Relaxed structures: P63/mmc Hf(10-10) on P42/mnm ZnSb2O6(101)

6 cells of Hf(10-10) on 2 of ZnSb2O6(101), with [1-210] along [010]; the film is strained by +3.6% and −2.2% in the plane and +0.1% along its normal. The learned potential PET-MAD placed the film on the substrate, for up to three pairs of terminations. DFT then relaxed up to 6 Å on each side of the interface, with the rest of the substrate held and the rest of the film rigid, and the same atoms of each slab alone.

The interface (Hf60O120Sb40Zn20), relaxed in r2SCAN+rVV10:
240
Lattice="9.3351 0 0 0 10.4047 0 0 0 48" pbc="T T F"
O 4.125 0.26 7.082
O 8.793 0.26 7.082
O 1.108 3.724 7.241
O 5.776 3.724 7.241
Zn 0.16 2.076 7.485
Zn 4.827 2.076 7.485
O 3.808 7.934 8.432
O 8.476 7.934 8.432
O 3.279 2.698 8.651
O 7.947 2.698 8.651
Sb 2.13 4.41 8.693
Sb 6.797 4.41 8.693
O 1.391 6.194 8.698
O 6.059 6.194 8.698
Sb 4.586 9.723 8.656
Sb 9.254 9.723 8.656
O 1.143 0.91 8.83
O 5.811 0.91 8.83
O 3.724 5.131 9.676
O 8.392 5.131 9.676
Sb 4.66 6.895 9.904
Sb 9.328 6.895 9.904
O 0.959 8.677 10.022
O 5.626 8.677 10.022
O 3.366 10.377 10.014
O 8.034 10.377 10.014
Sb 2.384 1.681 10.113
Sb 7.052 1.681 10.113
O 1.4 3.418 10.217
O 6.067 3.418 10.217
O 3.275 7.452 11.275
O 7.943 7.452 11.275
O 3.745 2.321 11.365
O 8.413 2.321 11.365
Zn 4.654 4.18 11.444
Zn 9.322 4.18 11.444
Zn 2.319 9.288 11.42
Zn 6.987 9.288 11.42
O 0.921 5.992 11.466
O 5.588 5.992 11.466
O 1.42 0.755 11.57
O 6.088 0.755 11.57
O 3.21 4.779 12.701
O 7.878 4.779 12.701
O 3.774 9.972 12.724
O 8.441 9.972 12.724
Sb 0 1.361 12.808
Sb 4.668 1.361 12.808
Sb 2.334 6.563 12.808
Sb 7.001 6.563 12.808
O 0.93 3.102 12.974
O 5.598 3.102 12.974
O 1.404 8.304 12.974
O 6.071 8.304 12.974
O 3.264 2.036 14.039
O 7.931 2.036 14.039
O 3.737 7.238 14.039
O 8.405 7.238 14.039
Sb 2.334 3.777 14.206
Sb 7.001 3.777 14.206
Sb 0 8.979 14.206
Sb 4.668 8.979 14.206
O 0.885 0.365 14.297
O 5.552 0.365 14.297
O 1.449 5.567 14.297
O 6.117 5.567 14.297
O 3.737 4.361 15.483
O 8.405 4.361 15.483
O 3.264 9.564 15.483
O 7.931 9.564 15.483
Zn 2.334 1.015 15.593
Zn 7.001 1.015 15.593
Zn 0 6.217 15.593
Zn 4.668 6.217 15.593
O 1.404 2.87 15.702
O 6.071 2.87 15.702
O 0.93 8.073 15.702
O 5.598 8.073 15.702
O 3.783 1.665 16.888
O 8.45 1.665 16.888
O 3.218 6.867 16.888
O 7.886 6.867 16.888
Sb 0 3.455 16.979
Sb 4.668 3.455 16.979
Sb 2.334 8.657 16.979
Sb 7.001 8.657 16.979
O 0.93 5.196 17.146
O 5.598 5.196 17.146
O 1.404 10.398 17.146
O 6.071 10.398 17.146
O 3.264 4.13 18.211
O 7.931 4.13 18.211
O 3.737 9.332 18.211
O 8.405 9.332 18.211
Sb 0 0.668 18.378
Sb 4.668 0.668 18.378
Sb 2.334 5.871 18.378
Sb 7.001 5.871 18.378
O 0.885 2.458 18.469
O 5.552 2.458 18.469
O 1.449 7.661 18.469
O 6.117 7.661 18.469
O 3.264 1.253 19.655
O 7.931 1.253 19.655
O 3.737 6.455 19.655
O 8.405 6.455 19.655
Zn 2.334 3.109 19.764
Zn 7.001 3.109 19.764
Zn 0 8.311 19.764
Zn 4.668 8.311 19.764
O 1.404 4.964 19.873
O 6.071 4.964 19.873
O 0.93 10.166 19.873
O 5.598 10.166 19.873
O 3.783 3.759 21.059
O 8.45 3.759 21.059
O 3.218 8.961 21.059
O 7.886 8.961 21.059
Sb 2.334 0.346 21.151
Sb 7.001 0.346 21.151
Sb 0 5.549 21.151
Sb 4.668 5.549 21.151
O 1.404 2.087 21.317
O 6.071 2.087 21.317
O 0.93 7.29 21.317
O 5.598 7.29 21.317
O 3.737 1.021 22.383
O 8.405 1.021 22.383
O 3.264 6.224 22.383
O 7.931 6.224 22.383
Sb 4.656 2.767 22.517
Sb 2.339 7.953 22.545
Sb 6.989 7.972 22.549
Sb 0.019 2.76 22.571
O 5.573 4.545 22.619
O 1.479 9.755 22.638
O 0.854 4.567 22.666
O 6.091 9.762 22.651
O 3.222 3.421 23.686
O 8.449 8.539 23.724
Zn 7.061 5.169 23.828
Zn 0.075 10.395 23.847
O 7.934 3.323 23.869
O 3.67 8.571 23.927
Zn 2.256 5.226 23.984
Zn 4.596 10.401 23.974
O 5.473 1.879 24.105
O 1.407 7.051 24.057
O 6.043 7.081 24.095
O 0.96 1.924 24.151
O 7.879 0.542 24.958
O 8.309 6 25.211
Sb 6.998 2.329 25.289
Sb 2.456 2.594 25.341
O 3.746 5.895 25.347
Sb 9.314 7.623 25.291
O 3.076 0.634 25.416
Sb 4.647 7.64 25.378
O 0.947 9.385 25.426
O 6.057 4.38 25.479
O 5.578 9.381 25.583
O 1.427 4.269 25.651
Sb 7.41 9.669 26.424
Sb 4.378 4.364 26.584
Zn 7.107 5.759 26.671
O 3.332 8.316 26.766
Sb 2.179 9.984 26.851
O 0.953 7.012 26.952
O 5.389 6.971 27.222
Zn 1.612 5.12 27.369
O 4.817 1.879 27.459
O 1.896 1.992 27.578
O 7.899 7.333 27.785
Sb 8.138 3.904 28.108
Hf 6.542 1.39 28.252
Hf 3.675 7.429 28.657
Hf 0.214 7.072 28.886
Hf 3.485 1.949 28.964
Hf 0.457 1.778 29.098
Hf 6.516 7.397 29.155
O 1.903 7.991 29.496
O 4.921 6.027 29.707
O 7.932 1.187 29.85
O 5.31 1.144 29.888
O 1.895 3.206 29.891
O 4.707 3.429 29.856
Hf 6.393 4.599 30.313
Hf 3.222 4.801 30.28
Hf 1.918 9.851 30.326
Hf 0.221 4.489 30.522
Hf 4.987 9.67 30.477
Hf 8.102 9.654 30.485
Hf 1.865 7.169 31.737
Hf 1.873 2.102 31.837
Hf 4.953 2.171 31.787
Hf 8.153 1.975 31.909
Hf 4.928 7 31.866
Hf 8.069 7.017 31.901
Hf 0.332 9.786 33.009
Hf 3.432 9.757 33.028
Hf 6.551 9.647 33.087
Hf 6.587 4.493 33.157
Hf 3.417 4.569 33.19
Hf 0.346 4.613 33.262
Hf 0.327 1.935 34.851
Hf 3.439 1.935 34.851
Hf 6.551 1.935 34.851
Hf 0.327 7.137 34.851
Hf 3.439 7.137 34.851
Hf 6.551 7.137 34.851
Hf 1.882 4.536 35.804
Hf 4.994 4.536 35.804
Hf 8.106 4.536 35.804
Hf 1.882 9.738 35.804
Hf 4.994 9.738 35.804
Hf 8.106 9.738 35.804
Hf 1.878 1.936 37.607
Hf 4.99 1.936 37.607
Hf 8.101 1.936 37.607
Hf 1.878 7.138 37.607
Hf 4.99 7.138 37.607
Hf 8.101 7.138 37.607
Hf 0.321 4.543 38.573
Hf 3.433 4.543 38.573
Hf 6.545 4.543 38.573
Hf 0.321 9.745 38.573
Hf 3.433 9.745 38.573
Hf 6.545 9.745 38.573
Hf 0.317 1.937 40.326
Hf 3.428 1.937 40.326
Hf 6.54 1.937 40.326
Hf 0.317 7.139 40.326
Hf 3.428 7.139 40.326
Hf 6.54 7.139 40.326
Hf 1.869 4.543 41.215
Hf 4.981 4.543 41.215
Hf 8.093 4.543 41.215
Hf 1.869 9.745 41.215
Hf 4.981 9.745 41.215
Hf 8.093 9.745 41.215

The strained slab of P63/mmc Hf(10-10) alone (Hf60), relaxed in r2SCAN+rVV10:
60
Lattice="9.3351 0 0 0 10.4047 0 0 0 25.6" pbc="T T F"
Hf 0.601 2.175 6.929
Hf 3.713 2.183 6.93
Hf 6.825 2.182 6.93
Hf 0.602 7.381 6.93
Hf 3.713 7.385 6.93
Hf 6.824 7.381 6.929
Hf 2.157 4.775 7.835
Hf 5.268 4.771 7.836
Hf 8.38 4.778 7.835
Hf 2.157 9.978 7.835
Hf 5.268 9.974 7.835
Hf 8.38 9.979 7.835
Hf 2.157 2.175 9.548
Hf 5.269 2.172 9.548
Hf 8.38 2.176 9.548
Hf 2.157 7.378 9.549
Hf 5.269 7.374 9.549
Hf 8.38 7.379 9.548
Hf 0.601 4.775 10.529
Hf 3.713 4.773 10.529
Hf 6.825 4.775 10.529
Hf 0.601 9.977 10.529
Hf 3.713 9.976 10.529
Hf 6.825 9.977 10.529
Hf 0.604 2.171 12.327
Hf 3.715 2.171 12.327
Hf 6.827 2.171 12.327
Hf 0.604 7.373 12.327
Hf 3.715 7.373 12.327
Hf 6.827 7.373 12.327
Hf 2.159 4.772 13.28
Hf 5.27 4.772 13.28
Hf 8.382 4.772 13.28
Hf 2.159 9.975 13.28
Hf 5.27 9.975 13.28
Hf 8.382 9.975 13.28
Hf 2.155 2.172 15.084
Hf 5.266 2.172 15.084
Hf 8.378 2.172 15.084
Hf 2.155 7.375 15.084
Hf 5.266 7.375 15.084
Hf 8.378 7.375 15.084
Hf 0.598 4.779 16.049
Hf 3.709 4.779 16.049
Hf 6.821 4.779 16.049
Hf 0.598 9.982 16.049
Hf 3.709 9.982 16.049
Hf 6.821 9.982 16.049
Hf 0.593 2.173 17.802
Hf 3.705 2.173 17.802
Hf 6.816 2.173 17.802
Hf 0.593 7.376 17.802
Hf 3.705 7.376 17.802
Hf 6.816 7.376 17.802
Hf 2.146 4.779 18.691
Hf 5.258 4.779 18.691
Hf 8.369 4.779 18.691
Hf 2.146 9.982 18.691
Hf 5.258 9.982 18.691
Hf 8.369 9.982 18.691
